Relaxed surfaces of CuScO2 (R-3m)

Miller indices refer to the conventional cell with roughly a = 3.2 Å, c = 17.1 Å. A slab's termination, or an adsorbate's site, needn't be the most stable one. Unless it was free, the lattice is the bulk crystal's, which may come from another functional.

A (01-12) slab (6 Cu, 12 O and 6 Sc atoms), relaxed in r2SCAN:
24
Lattice="3.2156 0 0 0 5.9728 0 0 0 29.2666" pbc="T T F"
O 0 2.521 7.558
Sc 1.608 1.46 8.13
Cu 0 4.236 8.135
O 0 0.039 8.541
O 1.608 1.618 10.152
Sc 0 0.304 10.634
Cu 1.608 3.354 10.696
O 1.608 5.083 11.248
O 0 0.785 12.722
Cu 0 2.522 13.279
Sc 1.608 5.531 13.324
O 0 4.249 13.866
O 1.608 5.879 15.4
Sc 0 4.597 15.943
Cu 1.608 1.634 15.988
O 1.608 3.371 16.545
O 0 5.045 18.019
Cu 0 0.801 18.57
Sc 1.608 3.851 18.633
O 0 2.537 19.115
O 1.608 4.116 20.725
Sc 0 2.695 21.137
Cu 1.608 5.892 21.131
O 1.608 1.635 21.709
